Relaxed point defects in GeSeIn2 (I41/amd)

Each is one defect in a periodic cell, named by the atoms that it adds and removes. Nearby atoms may have rearranged, and its site needn't be the most stable one. Unless it was free, the lattice is the bulk crystal's, which may come from another functional.

One Se vacancy (Ge12In24Se11), relaxed in r2SCAN+rVV10:
47
Lattice="2.8654 -8.5961 -5.7228 2.8654 8.5961 -5.7228 8.5961 -2.8654 5.7228" pbc="T T T"
In 5.739 -0.001 -8.731
Ge 5.741 -2.791 -8.559
Ge 5.743 2.787 -8.562
In 11.476 -2.863 -5.779
In 2.888 -5.749 -5.678
Se 5.737 -5.684 -5.709
In 8.592 -5.74 -5.656
In 5.726 -2.888 -5.72
Ge 2.943 -2.816 -5.674
Ge 8.524 -2.777 -5.712
In 8.652 0 -5.721
Ge 2.879 2.83 -5.721
Ge 8.499 2.777 -5.701
In 5.706 2.897 -5.722
Se 5.706 5.695 -5.746
In 2.856 5.762 -5.674
Se 5.759 -8.598 -2.909
In 8.619 -8.597 -2.916
In 2.871 -2.867 -2.882
In 8.582 -2.88 -2.897
Se 11.447 -2.858 -2.887
Ge 2.973 0.007 -2.889
Ge 8.534 -0.007 -2.88
In 2.871 2.869 -2.89
In 8.586 2.876 -2.881
Ge 8.575 5.72 -2.869
In 5.747 -5.748 -2.798
Ge 8.606 -5.718 -2.83
In 11.462 -5.728 -2.795
Se 5.734 -2.916 -2.776
In 11.468 0.003 -2.823
Se 5.709 2.909 -2.82
In 5.743 5.744 -2.808
In 5.752 -0.002 -2.743
Se 8.594 -8.586 -0.003
In 8.584 -5.729 -0.037
Se 8.603 -2.868 0.036
In 11.406 -2.863 0.009
In 2.88 0.007 -0.038
Ge 5.723 0.005 0.027
In 8.576 0.001 -0.032
Se 8.591 2.868 0.011
In 5.693 -2.851 0.056
Se 8.606 -5.751 2.841
In 8.585 -2.871 2.885
Se 8.629 0.011 2.878
Ge 8.638 -2.863 5.637
